Relaxed crystal structures

Sn5Te7 (C2/m), relaxed in r2SCAN+rVV10:
{"group": "C2/m", "cell": {"a": 14.031, "b": 4.31, "c": 13.247, "beta": 103.44}, "sites": [["Sn", "2a", 0, 0, 0], ["Sn", "4i", 0.1275, 0, 0.4405], ["Sn", "4i", 0.3294, 0, 0.1781], ["Te", "2d", 0, 0.5, 0.5], ["Te", "4i", 0.0187, 0, 0.7834], ["Te", "4i", 0.2689, 0, 0.6447], ["Te", "4i", 0.3477, 0, 0.9566]]}

LaSn5 (Immm), relaxed in r2SCAN+rVV10:
{"group": "Immm", "cell": {"a": 4.481, "b": 6.843, "c": 10.924}, "sites": [["La", "2a", 0, 0, 0], ["Sn", "2d", 0.5, 0, 0.5], ["Sn", "8l", 0, 0.2156, 0.336]]}

Dy3Co6Sn5 (Immm), relaxed in r2SCAN+rVV10:
{"group": "Immm", "cell": {"a": 4.224, "b": 9.714, "c": 12.441}, "sites": [["Dy", "2a", 0, 0, 0], ["Dy", "4i", 0, 0, 0.318], ["Co", "4h", 0, 0.206, 0.5], ["Co", "8l", 0, 0.2741, 0.1079], ["Sn", "2d", 0.5, 0, 0.5], ["Sn", "8l", 0, 0.3449, 0.3218]]}

K2Cd6Sn3 (P-62m), relaxed in r2SCAN+rVV10:
{"group": "P-62m", "cell": {"a": 8.648, "c": 4.784}, "sites": [["K", "2c", "1/3", "2/3", 0], ["Cd", "3f", 0.1914, 0, 0], ["Cd", "3g", 0.705, 0, 0.5], ["Sn", "3g", 0.3682, 0, 0.5]]}

CoSnAs (P21/c), relaxed in r2SCAN+rVV10:
{"group": "P2_1/c", "cell": {"a": 6.207, "b": 6.028, "c": 6.245, "beta": 114.91}, "sites": [["Co", "4e", 0.1982, 0.0216, 0.1982], ["Sn", "4e", 0.3578, 0.6416, 0.1224], ["As", "4e", 0.1468, 0.1407, 0.8371]]}

YZnSn (P63/mmc), relaxed in r2SCAN+rVV10:
{"group": "P6_3/mmc", "cell": {"a": 4.441, "c": 16.034}, "sites": [["Y", "2a", 0, 0, 0], ["Y", "2b", 0, 0, 0.25], ["Zn", "4f", "1/3", "2/3", 0.1607], ["Sn", "4f", "1/3", "2/3", 0.6145]]}

LaSn5 (P4/mmm), relaxed in r2SCAN+rVV10:
{"group": "P4/mmm", "cell": {"a": 4.614, "c": 7.922}, "sites": [["La", "1a", 0, 0, 0], ["Sn", "1c", 0.5, 0.5, 0], ["Sn", "4i", 0, 0.5, 0.3158]]}

LaSn5 (Pmma), relaxed in r2SCAN+rVV10:
{"group": "Pmma", "cell": {"a": 9.267, "b": 9.295, "c": 7.93}, "sites": [["La", "4g", 0, 0.2504, 0], ["Sn", "2e", 0.25, 0, 0.0115], ["Sn", "2f", 0.25, 0.5, 0.1372], ["Sn", "4i", 0.0028, 0, 0.6851], ["Sn", "4j", 0.0434, 0.5, 0.674], ["Sn", "4k", 0.25, 0.2162, 0.3288], ["Sn", "4k", 0.25, 0.2535, 0.6899]]}
